Relaxed structures: Pd3Au on amorphous ZrO2

The learned potential PET-MAD made the oxide and the electrode by melting and quenching. DFT then relaxed the atoms toward forces of 0.1 eV/Å.

A periodic stack of oxide and electrode (Au20O84Pd59Zr42), relaxed in r2SCAN:
205
Lattice="10.5 0 0 0 10.5 0 0 0 26.953" pbc="T T T"
Zr 2.362 8.75 0.207
Zr 9.992 0.999 0.348
Zr 2.55 3.373 0.334
Zr 7.893 3.619 0.617
Zr 10.126 6.343 0.722
O 1.078 10.274 0.783
O 3.75 4.833 0.965
O 3.94 7.328 1.067
O 6.243 10.319 1.081
O 1.262 7.388 1.245
O 1.197 4.807 1.302
O 3.71 2.01 1.404
O 1.048 2.261 1.416
O 6.598 7.738 1.35
O 3.539 9.885 1.352
O 6.346 2.413 1.613
O 6.364 5.033 1.692
O 8.969 10.165 1.815
O 8.973 2.224 1.865
O 9.048 4.947 1.878
O 9.3 7.44 2.248
Zr 2.653 6.057 2.28
Zr 5.007 8.791 2.282
Zr 2.288 0.798 2.385
Zr 7.449 0.797 2.602
Zr 7.515 6.564 2.843
Zr 0.141 3.51 2.934
Zr 5.801 3.655 3.251
O 3.188 7.784 3.492
Zr 9.654 9.039 3.489
O 0.958 10.04 3.497
O 6.014 10.076 3.571
O 3.941 5.125 3.703
O 5.737 7.484 3.731
O 0.993 5.319 3.781
O 3.44 0.086 3.899
O 1.772 2.469 3.911
O 7.169 2.337 3.967
O 6.944 5.073 4.232
O 8.108 7.917 4.354
O 8.42 10.468 4.436
O 4.583 2.53 4.458
O 9.806 2.78 4.641
O 0.343 7.98 4.896
Zr 2.163 8.992 4.886
Zr 4.453 6.875 5.244
Zr 6.658 9.087 5.228
Zr 3.326 3.907 5.364
Zr 4.267 0.759 5.623
Zr 0.548 6.041 5.693
O 4.416 9.046 5.657
Zr 8.113 1.757 5.75
Zr 0.897 2.066 5.944
O 2.505 7.005 5.929
O 2.031 0.186 6.038
O 6.334 0.468 6.138
O 1.412 4.13 6.12
O 4.793 5.045 6.149
O 9.117 5.714 6.053
Zr 7.15 5.243 6.338
O 6.272 7.26 6.259
O 3.23 2.288 6.575
O 7.276 3.308 6.609
O 9.777 1.322 6.777
Pd 2.935 7.71 8.002
Pd 1.962 10.22 8.104
Pd 8.983 5.942 8.273
Pd 6.017 7.077 8.395
Pd 1.165 5.826 8.545
Pd 2.276 2.469 8.577
Pd 10.295 3.625 9.004
Au 0.14 8.286 8.974
Au 6.67 4.488 9.114
Pd 6.479 9.675 9.116
Pd 3.9 5.638 9.413
Au 4.144 0.488 9.505
Pd 0.207 1.101 9.686
Pd 8.159 7.7 10.047
Pd 8.173 2.423 10.109
Au 4.494 3.12 10.103
Pd 4.266 8.38 10.12
Pd 1.826 4.266 10.641
Pd 1.902 9.647 10.646
Au 8.587 10.325 10.656
Pd 8.766 5.104 10.771
Au 2.089 6.967 11.018
Au 5.973 6.345 11.078
Pd 6.117 1.122 11.245
Pd 2.317 1.755 11.298
Pd 10.191 8.299 11.723
Pd 10.192 3.011 11.773
Pd 6.405 9.027 11.819
Pd 6.529 3.76 11.889
Pd 3.833 4.982 12.22
Pd 3.945 10.315 12.344
Pd 0.133 0.465 12.41
Pd 0.175 5.712 12.434
Au 8.049 6.931 12.794
Pd 8.11 1.712 12.944
Au 4.276 7.664 12.895
Pd 4.379 2.449 12.975
Au 1.769 3.626 13.433
Au 1.772 8.905 13.376
Pd 8.567 4.363 13.541
Pd 8.438 9.625 13.485
Pd 5.891 5.577 13.887
Pd 5.987 0.389 14.034
Pd 2.204 1.075 14.081
Pd 2.221 6.307 14.051
Pd 10.072 7.621 14.464
Pd 10.128 2.384 14.608
Pd 6.431 3.038 14.637
Pd 6.351 8.279 14.602
Pd 3.819 4.282 15.085
Pd 3.859 9.571 15.075
Au 10.464 10.278 15.149
Au 0.101 5.065 15.247
Pd 7.977 6.266 15.553
Pd 8.013 1.06 15.741
Pd 4.233 1.716 15.696
Pd 4.232 6.928 15.673
Pd 1.671 8.188 16.1
Pd 1.724 2.971 16.305
Pd 8.284 8.958 16.323
Pd 8.432 3.678 16.356
Pd 5.896 4.925 16.606
Pd 2.029 0.358 16.796
Pd 5.899 10.232 16.836
Pd 2.231 5.658 16.936
Pd 9.996 6.977 17.223
Pd 6.223 2.415 17.396
Au 6.154 7.526 17.446
Au 10.13 1.819 17.585
Au 3.765 8.822 17.779
Au 3.746 3.669 17.934
Pd 0.014 4.449 17.952
Au 10.369 9.67 17.974
Pd 8.022 5.544 18.285
Pd 4.087 0.997 18.355
Pd 7.88 0.62 18.514
Au 1.575 7.611 18.785
Au 8.206 8.34 19.006
Pd 5.519 5.324 19.104
O 2.784 1 20.036
Zr 2.592 2.993 20.379
O 7.64 1.699 20.519
O 0.217 7.245 20.519
O 3.388 8.098 20.632
O 0.618 3.219 20.789
O 2.496 5.121 20.817
O 9.077 4.808 20.866
O 7.335 7.705 21.057
O 5.465 5.567 21.198
Zr 3.431 9.982 21.195
O 5.491 10.427 21.25
Zr 9.064 2.773 21.308
Zr 0.528 5.438 21.402
Zr 7.438 5.796 21.66
O 4.023 2.731 21.772
Zr 3.784 6.473 21.756
Zr 6.03 1.863 21.948
O 1.45 9.986 21.955
Zr 0.014 8.519 22.07
O 8.87 9.662 22.116
O 7.303 3.556 22.298
Zr 6.794 9.166 22.31
O 1.701 7.069 22.71
O 9.429 6.796 22.843
O 5.026 8.069 22.919
O 9.555 1.932 23.116
O 7.066 0.598 23.198
O 0.689 4.657 23.246
O 3.631 10.309 23.245
O 3.452 5.259 23.448
O 1.897 2.196 23.569
O 6.951 5.954 23.623
O 5.456 2.633 23.802
Zr 1.694 0.221 23.937
Zr 3.564 3.29 23.995
Zr 8.924 0.093 24.102
O 0.081 9.34 24.065
O 7.697 8.72 24.343
O 8.848 4.355 24.37
Zr 6.79 4.032 24.494
Zr 1.793 6.055 24.459
Zr 0.001 3.196 24.584
Zr 8.631 6.593 24.71
Zr 4.367 8.873 24.676
O 0.22 1.133 25.294
O 1.912 4.091 25.441
O 5.02 4.715 25.452
O 2.942 7.432 25.481
O 2.678 9.904 25.521
O 0.072 6.174 25.626
O 5.497 10.269 25.636
O 5.697 7.681 25.848
O 3.708 2.277 25.86
O 8.453 0.121 26.134
O 6.798 2.592 26.105
O 7.447 5.274 26.276
O 9.607 3.05 26.522
O 8.742 7.616 26.558
Zr 7.184 8.993 26.554
Zr 5.276 1.423 26.863
Zr 5.376 5.961 26.945

A periodic stack of oxide and electrode (Au20O84Pd59Zr42), relaxed in r2SCAN:
205
Lattice="10.5 0 0 0 10.5 0 0 0 26.7544" pbc="T T T"
Zr 6.745 8.649 0.117
Zr 7.991 2.004 0.383
Zr 4.107 0.174 0.457
Zr 3.801 3.594 0.591
O 0.384 5.578 0.627
O 7.207 0.163 0.834
O 7.366 3.966 0.98
Zr 9.883 7.14 1.138
O 1.921 2.876 1.237
O 6.088 6.809 1.171
O 9.762 3.025 1.31
O 5.026 9.093 1.354
O 2.293 10.384 1.396
O 8.204 8.477 1.687
O 10.339 0.441 1.84
O 4.713 1.749 1.808
O 2.607 7.601 1.843
O 4.171 4.975 2.047
Zr 4.476 7.347 2.383
O 8.839 5.87 2.512
O 7.815 1.831 2.581
Zr 8.494 10.239 2.555
Zr 0.934 2.067 2.773
Zr 8.342 3.877 2.846
Zr 1.808 9.014 3.037
O 10.476 7.931 3.073
Zr 5.821 1.465 3.59
O 10.174 3.273 3.836
O 3.74 8.863 3.781
O 6.762 10.188 3.751
O 6.265 3.539 3.856
O 1.469 0.432 3.959
O 2.612 3.06 4.051
Zr 4.103 4.574 4.055
O 5.341 6.423 4.177
Zr 9.14 6.797 4.297
O 2.726 5.925 4.464
O 9.314 10.291 4.473
O 8.353 4.795 4.794
O 4.289 0.967 4.924
O 7.774 7.876 5.276
O 1.575 8.667 5.351
O 0.011 6.113 5.55
O 6.957 1.575 5.552
Zr 3.748 9.548 5.698
O 4.561 3.606 5.85
Zr 10.316 3.922 5.816
Zr 7.609 10.154 5.753
Zr 0.491 10.496 5.822
Zr 2.933 2.296 5.938
O 0.761 2.055 5.985
Zr 6.92 3.638 5.969
Zr 5.908 7.144 5.982
Zr 1.977 6.562 6.156
O 5.749 9.27 6.221
O 3.867 7.5 6.355
O 1.721 4.47 6.627
O 2.48 0.315 6.675
O 6.487 5.444 6.822
O 8.769 3.362 6.871
O 9.309 10.136 6.927
Pd 1.475 4.593 8.807
Au 6.779 2.019 8.904
Pd 6.821 4.69 8.946
Pd 1.598 7.237 8.889
Pd 4.18 1.937 8.964
Pd 1.592 1.977 9.031
Au 9.459 2.162 8.993
Au 4.164 4.556 8.982
Au 4.235 7.223 9.006
Pd 6.887 7.302 9.047
Pd 9.494 7.257 9.019
Pd 1.687 9.842 8.957
Pd 6.898 9.883 8.978
Pd 9.541 9.89 8.957
Pd 4.296 9.854 9.052
Au 0.34 5.881 11.048
Pd 0.302 0.648 11.144
Pd 8.199 0.679 11.129
Pd 8.159 3.3 11.134
Au 8.18 5.902 11.11
Pd 0.354 8.561 11.107
Au 2.948 0.594 11.201
Pd 5.601 0.661 11.194
Pd 0.287 3.279 11.159
Au 2.916 3.254 11.205
Pd 5.566 3.271 11.186
Pd 2.938 5.875 11.182
Pd 5.547 5.879 11.23
Pd 2.946 8.471 11.223
Au 5.594 8.524 11.239
Pd 8.234 8.589 11.166
Pd 9.544 4.551 13.344
Au 9.537 7.181 13.318
Pd 9.531 9.809 13.347
Pd 1.679 1.903 13.389
Pd 4.284 1.889 13.433
Au 6.895 1.904 13.375
Au 9.556 1.923 13.35
Pd 1.672 4.522 13.408
Pd 4.28 4.519 13.433
Pd 6.902 4.544 13.358
Pd 1.684 7.129 13.365
Pd 4.276 7.117 13.447
Pd 6.888 7.158 13.405
Pd 1.65 9.77 13.356
Pd 4.299 9.758 13.432
Pd 6.922 9.776 13.402
Pd 8.251 3.18 15.531
Pd 0.422 5.79 15.545
Pd 8.233 5.805 15.499
Au 0.365 8.438 15.547
Au 3.011 0.524 15.603
Pd 0.362 0.579 15.566
Pd 8.242 0.559 15.592
Pd 0.397 3.188 15.566
Pd 3.01 3.16 15.611
Pd 5.632 3.16 15.581
Pd 5.607 5.752 15.573
Au 3.002 8.35 15.649
Pd 8.216 8.449 15.553
Pd 5.655 0.53 15.661
Pd 3.031 5.711 15.701
Au 5.611 8.408 15.669
Pd 6.969 1.813 17.746
Pd 4.358 1.874 17.734
Pd 6.948 4.399 17.661
Au 9.627 4.453 17.694
Pd 1.72 7.008 17.746
Pd 6.787 7.028 17.677
Au 9.504 7.124 17.673
Pd 9.571 1.859 17.764
Pd 1.692 9.662 17.796
Au 9.559 9.772 17.8
Au 1.713 1.774 17.852
Pd 1.794 4.387 17.874
Pd 4.419 4.536 17.924
Pd 4.327 9.72 17.92
Pd 6.942 9.695 17.873
Pd 8.163 5.654 19.603
O 2.372 6.969 19.753
O 4.96 4.137 20.043
O 1.502 4.022 20.091
O 4.116 9.802 20.08
O 8.484 2.658 20.441
O 7.555 9.177 20.446
O 9.778 7.046 20.478
Zr 0.851 5.89 20.619
Zr 7.93 0.58 20.718
O 10.11 0.567 20.686
Zr 10.46 2.722 20.829
O 6.099 1.552 20.912
Zr 3.57 8.043 20.929
Zr 6.738 3.785 21
O 3.108 2.261 21.279
Zr 4.324 0.744 21.529
Zr 3.519 4.211 21.491
O 4.689 6.604 21.631
Zr 8.262 7.667 21.639
O 10.058 4.476 21.783
O 7.4 5.659 21.767
O 1.98 8.673 22.057
O 2.124 5.692 22.186
Zr 0.545 10.244 22.301
O 5.333 4.157 22.599
O 9.646 8.852 22.572
O 4.529 9.412 22.737
O 7.878 0.418 22.805
O 0.025 1.905 22.766
O 7.743 3.073 23.029
O 6.721 8.157 22.976
O 2.427 0.385 23.062
Zr 5.768 6.475 23.445
O 4.992 1.405 23.479
O 9.038 6.707 23.529
O 3.016 3.735 23.586
Zr 9.015 4.711 23.589
Zr 6.301 10.017 23.932
Zr 2.875 8.85 24.047
O 3.792 6.983 24.138
Zr 9.082 1.466 24.247
Zr 5.998 3.094 24.294
Zr 2.173 5.635 24.317
Zr 2.768 1.894 24.368
O 7.058 5.048 24.445
O 0.043 10.233 24.368
O 1.288 7.595 24.468
O 0.343 4.892 24.587
Zr 9.655 8.246 24.688
O 7.89 9.279 25.118
O 7.082 1.622 25.207
O 9.12 3.314 25.333
O 6.025 7.186 25.415
O 1.169 1.984 25.53
O 5.286 9.828 25.638
O 2.624 10.134 25.627
O 4 1.932 25.993
O 5.312 4.173 25.984
O 2.53 4.546 26.071
O 9.405 0.927 26.213
O 8.533 6.857 26.336
Zr 0.46 3.82 26.504
Zr 6.828 5.585 26.507
Zr 0.738 0.087 26.603
O 0.03 8.697 26.637

A periodic stack of oxide and electrode (Au20O84Pd59Zr42), relaxed in r2SCAN:
205
Lattice="10.5 0 0 0 10.5 0 0 0 26.6758" pbc="T T T"
Zr 1.966 5.351 0.07
Zr 6.991 5.96 0.127
Zr 8.672 9.04 0.068
O 5.154 9.901 0.098
O 4.456 2.875 0.2
O 9.598 3.843 0.198
Zr 4.149 8.176 0.189
Zr 8.333 2.149 0.316
O 1.013 0.71 0.553
Zr 2.551 2.071 0.74
O 5.237 6.433 0.838
O 6.46 1.393 0.902
O 8.937 0.359 0.991
O 7.214 4.005 1.162
O 2.821 6.863 1.354
O 7.15 8.753 1.42
O 0.495 5.924 1.479
O 8.497 6.378 1.486
O 2.225 3.937 1.568
Zr 5.534 3.159 1.899
O 9.894 8.755 1.881
O 3.964 0.997 1.985
Zr 9.443 4.63 2.135
Zr 5.87 10.306 2.211
Zr 10.45 0.378 2.377
O 9.256 2.374 2.426
O 4.542 8.677 2.358
Zr 1.096 7.554 2.588
O 1.594 1.753 2.883
O 1.582 9.573 2.945
O 4.332 4.501 2.95
Zr 4.501 6.63 2.972
Zr 8.143 7.874 3.022
O 6.586 6.537 3.228
O 6.076 1.914 3.345
O 7.421 9.834 3.575
Zr 3.003 0.378 3.707
Zr 2.288 3.685 3.682
O 0.249 4.066 3.692
O 8.134 4.372 3.914
O 2.533 6.92 3.953
O 10.062 7.154 3.962
O 9.885 0.552 4.394
O 3.521 2.27 4.526
Zr 9.229 2.652 4.506
O 4.801 10.393 4.607
O 4.863 6.47 5.03
Zr 6.915 5.656 5.116
O 7.826 7.823 5.127
Zr 5.511 2.269 5.31
O 7.621 1.609 5.522
O 2.463 4.579 5.497
Zr 7.797 10.039 5.539
O 2.299 10.452 5.713
O 5.938 4.08 5.807
Zr 2.967 6.473 5.914
O 0.181 2.388 5.961
Zr 9.668 7.228 6.051
Zr 0.513 0.447 6.399
O 8.558 5.623 6.37
O 9.578 9.407 6.396
O 1.093 7.071 6.558
Zr 4.319 9.954 6.599
O 6.34 9.631 6.818
O 3.753 8.057 7.001
O 4.853 1.44 7.051
Pd 1.708 3.375 7.078
Au 3.294 4.696 8.812
Pd 0.805 7.358 8.774
Pd 3.333 2.027 8.919
Pd 5.983 1.964 8.876
Pd 8.598 1.976 8.938
Pd 5.919 4.589 8.889
Pd 8.52 4.589 8.858
Au 8.668 7.232 8.94
Pd 3.452 7.354 8.948
Pd 8.762 9.874 8.927
Pd 0.861 9.974 8.939
Pd 0.675 2.046 9.005
Pd 0.599 4.713 9.036
Pd 6.055 7.197 8.969
Pd 6.118 9.806 8.956
Pd 3.438 9.942 9.141
Pd 7.222 3.24 11.002
Pd 7.29 5.862 11.049
Pd 7.352 0.628 11.074
Pd 4.766 0.728 11.104
Pd 9.937 0.706 11.123
Pd 4.623 3.348 11.059
Pd 9.836 3.33 11.117
Pd 1.999 3.418 11.115
Au 2.037 6.041 11.075
Pd 4.68 5.952 11.085
Pd 9.898 5.969 11.138
Pd 7.427 8.508 11.099
Pd 10.038 8.562 11.068
Au 2.08 0.79 11.153
Pd 2.127 8.636 11.159
Pd 4.811 8.579 11.151
Pd 5.989 1.981 13.214
Pd 5.92 4.582 13.228
Au 8.555 4.714 13.239
Pd 8.59 1.939 13.271
Pd 0.679 2.113 13.342
Au 3.333 2.097 13.313
Pd 0.704 4.717 13.27
Pd 3.309 4.701 13.326
Au 6.29 7.2 13.275
Pd 0.687 7.338 13.306
Au 3.434 7.32 13.317
Au 8.703 9.62 13.299
Pd 3.453 9.95 13.289
Pd 6.087 9.86 13.258
Au 0.823 9.955 13.391
Pd 7.262 3.269 15.332
Pd 9.949 6.042 15.339
Pd 7.32 0.629 15.424
Au 4.662 0.713 15.446
Pd 4.622 3.367 15.46
Pd 9.865 3.429 15.467
Pd 1.989 3.459 15.55
Pd 4.729 5.939 15.503
Pd 7.376 5.874 15.469
Pd 7.466 8.504 15.51
Au 4.81 8.567 15.467
Pd 2.02 0.83 15.587
Au 2.068 6.08 15.598
Pd 10.057 8.635 15.62
Pd 2.138 8.705 15.644
Au 9.89 0.802 15.66
Pd 6.05 1.975 17.412
Au 6.082 4.567 17.621
Pd 8.967 7.1 17.575
Pd 0.652 2.257 17.702
Au 0.411 4.893 17.717
Au 6.325 7.223 17.739
Pd 6.009 9.848 17.664
Pd 8.618 9.783 17.72
Au 3.351 2.131 17.751
Pd 8.567 3.179 17.751
Pd 3.275 4.752 17.804
Pd 0.727 10.088 17.826
Au 3.651 7.385 17.851
Au 3.367 10.013 17.903
Pd 1.04 7.497 18.034
O 8.436 0.073 19.666
Zr 6.781 1.238 19.724
O 8.107 2.799 19.812
O 3.345 4.728 19.982
O 1.47 7.066 20.184
O 6.182 6.241 20.26
O 5.36 2.475 20.677
Zr 5.192 4.507 20.676
Zr 1.435 5.065 20.682
O 7.933 8.14 20.738
Zr 5.748 8.211 20.717
O 0.747 10.183 20.681
O 0.645 3.052 20.786
O 5.796 10.281 20.91
O 9.761 5.246 21.094
Zr 9.278 9.704 21.275
Zr 9.158 3.253 21.412
O 3.911 7.736 21.474
Zr 1.939 8.625 21.475
Zr 8.16 6.369 21.691
O 3.105 10.434 21.737
O 7.232 4.51 21.844
Zr 1.388 1.32 21.939
O 9.596 1.238 22.092
O 10.441 8.178 22.126
O 3.128 2.427 22.172
Zr 4.733 1.104 22.263
O 2.193 5.234 22.514
O 6.932 1.845 22.586
O 4.771 4.855 22.718
O 6.197 7.538 22.656
O 8.107 9.704 22.99
Zr 3.942 6.743 23.4
O 2.134 7.774 23.41
O 1.121 0.083 23.534
O 1.041 2.913 23.469
O 8.814 3.428 23.539
O 8.875 6.57 23.504
Zr 6.542 3.721 23.676
Zr 8.337 1.081 23.845
Zr 2.931 3.72 23.82
Zr 0.126 7.343 24.028
O 5.368 10.482 23.963
O 4.755 2.603 24.072
Zr 6.587 8.802 24.247
Zr 10.335 3.632 24.902
O 4.828 7.811 24.899
O 3.273 5.526 25.019
O 6.737 5.024 25.104
O 7.084 2.275 25.23
O 0.494 5.662 25.213
O 9.677 1.697 25.37
O 10.267 8.785 25.394
Zr 1.463 10.262 25.445
O 7.666 10.252 25.42
O 3.114 0.969 25.679
Zr 5.25 1.204 25.746
O 7.529 7.649 25.704
O 1.854 3.438 25.795
O 2.392 8.679 26.144

A periodic stack of oxide and electrode (Au20O84Pd59Zr42), relaxed in r2SCAN:
205
Lattice="10.5 0 0 0 10.5 0 0 0 26.4965" pbc="T T T"
O 4.721 2.539 0.048
O 2.677 0.635 0.435
Zr 6.983 5.68 0.355
Zr 3.962 7.343 0.374
Zr 8.829 9.196 0.379
Zr 9.938 4.205 0.536
O 4.969 9.175 0.636
O 8.636 2.438 0.719
O 1.16 2.876 0.711
O 2.173 8.321 0.993
O 0.092 0.092 1.147
Zr 6.602 2.234 1.195
O 0.789 5.356 1.316
O 7.4 7.975 1.266
O 5.287 6.243 1.463
O 9.969 7.994 1.563
O 3.225 4.114 1.662
O 6.426 4.126 1.725
O 7.953 10.431 1.796
O 8.514 5.489 1.886
O 5.313 0.959 2.075
Zr 2.1 10.009 2.128
Zr 1.228 6.959 2.418
Zr 6.104 9.464 2.396
Zr 9.514 1.344 2.511
O 9.96 3.382 2.69
Zr 1.639 3.4 2.845
O 3.408 7.038 2.755
Zr 4.346 5.125 3.01
Zr 8.553 7.388 3.048
O 1.276 1.268 3.159
O 7.572 2.161 3.18
O 3.999 9.71 3.281
Zr 7.86 4.224 3.416
O 1.941 5.228 3.658
O 6.534 7.988 3.704
O 1.541 8.856 3.666
O 3.712 3.019 3.806
O 10.403 6.865 3.913
O 5.956 4.545 4.147
Zr 4.515 1.208 4.236
O 6.42 0.022 4.345
O 9.54 1.08 4.524
O 8.148 5.927 4.505
O 8.861 8.819 4.482
Zr 3.511 8.011 4.667
O 3.983 5.825 5.034
O 1.16 3.204 5.066
O 2.975 0.678 5.344
Zr 1.056 1.171 5.328
Zr 7.643 1.485 5.323
O 8.236 3.508 5.429
O 5.677 2.226 5.629
Zr 1.886 5.121 5.707
Zr 10.435 8.06 5.673
Zr 6.976 8.775 5.65
O 1.959 7.325 5.767
O 4.997 8.505 5.894
Zr 5.114 4.221 5.994
O 0.454 9.935 6.277
Zr 8.48 5.311 6.432
O 0.024 5.701 6.451
O 8.464 7.524 6.629
O 7.614 10.462 6.637
O 3.24 4.027 6.736
O 6.443 5.356 6.925
Pd 0.57 0.083 8.361
Pd 0.651 2.708 8.503
Pd 8.295 0.102 8.609
Au 8.441 2.738 8.627
Pd 0.639 5.334 8.6
Au 0.718 7.972 8.619
Pd 3.158 1.365 8.743
Pd 8.374 7.952 8.736
Pd 3.143 4.011 8.795
Au 3.214 6.759 8.833
Au 5.674 2.676 8.93
Pd 5.731 5.358 8.944
Pd 8.443 5.332 9.033
Pd 5.691 7.959 9.046
Pd 5.615 0.034 9.086
Pd 9.945 1.378 10.589
Au 9.891 9.285 10.711
Au 2.018 0.002 10.781
Pd 9.991 3.959 10.816
Pd 7.234 1.38 10.936
Pd 1.982 2.659 10.927
Au 9.996 6.625 10.87
Pd 7.194 3.984 11.026
Pd 1.994 5.267 10.999
Pd 7.202 6.656 11.046
Pd 2.053 7.884 11.041
Pd 7.197 9.263 10.954
Pd 4.521 1.378 11.198
Pd 4.517 4.014 11.153
Pd 4.545 6.62 11.229
Pd 4.507 9.243 11.218
Pd 8.742 0.054 12.929
Pd 8.765 2.664 12.896
Pd 8.779 5.282 12.982
Pd 8.781 7.942 13.02
Au 0.762 1.353 13.1
Pd 6.064 0.062 13.176
Pd 6.069 2.671 13.211
Pd 0.819 3.969 13.186
Au 6.046 5.312 13.243
Pd 6.088 7.971 13.218
Au 0.824 9.217 13.21
Au 0.858 6.577 13.327
Pd 3.364 0.048 13.399
Au 3.367 2.713 13.365
Pd 3.349 5.343 13.428
Pd 3.39 7.952 13.444
Au 7.617 1.358 15.175
Pd 7.596 3.992 15.152
Pd 7.647 6.622 15.175
Pd 7.642 9.218 15.185
Pd 10.101 2.668 15.316
Pd 10.144 0.04 15.391
Pd 4.916 1.388 15.439
Pd 10.146 5.276 15.412
Pd 4.926 9.272 15.397
Pd 4.844 3.979 15.531
Au 4.869 6.636 15.484
Pd 10.199 7.918 15.527
Au 2.179 1.396 15.58
Pd 2.181 4.043 15.604
Pd 2.174 9.236 15.631
Pd 2.19 6.644 15.761
Pd 6.454 5.294 17.363
Pd 3.685 0.094 17.541
Au 6.413 0.054 17.538
Pd 8.898 3.972 17.524
Au 6.492 7.92 17.528
Au 6.366 2.707 17.644
Pd 8.974 9.246 17.606
Au 8.956 1.361 17.737
Pd 0.89 2.689 17.657
Pd 3.626 2.721 17.743
Au 8.983 6.606 17.656
Pd 3.764 8.005 17.684
Pd 0.978 0.043 17.762
Pd 1.002 5.296 17.77
Pd 3.759 5.35 17.789
Pd 1.058 7.915 17.989
O 1.048 0.613 19.762
O 0.667 4.641 19.757
O 4.218 9.186 19.833
O 3.318 2.441 19.96
Zr 6.097 5.437 19.994
O 8.045 5.496 20.027
O 1.837 7.691 20.069
Zr 3.099 0.43 20.191
O 3.87 5.575 20.152
Zr 2.462 4.132 20.449
O 5.874 7.339 20.517
O 7.706 0.304 20.578
O 8.492 2.75 20.639
Zr 9.793 1.065 20.713
Zr 6.174 9.474 20.824
Zr 9.499 4.557 20.898
Zr 3.727 7.52 20.966
O 5.204 0.768 21.16
O 6.046 4 21.481
Zr 6.821 2.001 21.598
O 0.472 2.584 21.624
Zr 0.601 8.08 21.595
O 10.037 6.425 21.719
O 9.976 9.782 21.704
O 2.346 9.958 21.773
O 2.325 4.501 22.402
O 4.757 8.763 22.403
O 2.316 7.495 22.633
O 7.27 8.966 22.552
O 4.761 6.219 22.88
O 8.485 1.179 22.998
O 9.349 4.283 22.975
Zr 0.767 3.476 23.447
O 7.357 6.152 23.398
O 6.49 2.56 23.524
Zr 2.967 9.48 23.625
Zr 8.913 9.666 23.568
Zr 5.951 4.537 23.669
O 10.206 8.065 23.661
Zr 6.057 7.732 23.764
Zr 9.426 6.181 23.898
Zr 2.953 5.977 24.006
O 0.883 5.366 24.318
O 4.356 0.157 24.359
O 4.128 4.263 24.443
O 1.371 10.289 24.525
O 2.028 2.511 24.756
O 3.683 7.897 24.814
Zr 8.034 2.109 24.877
O 7.879 8.553 25.047
O 10.018 2.829 25.114
O 9.303 0.251 25.362
O 7.033 3.985 25.522
O 5.778 6.574 25.486
O 8.999 5.688 25.849
Zr 0.789 1.121 25.863
O 6.697 1.004 25.979
O 2.962 5.732 26.071
Zr 4.61 0.512 26.224
Zr 3.096 3.615 26.206
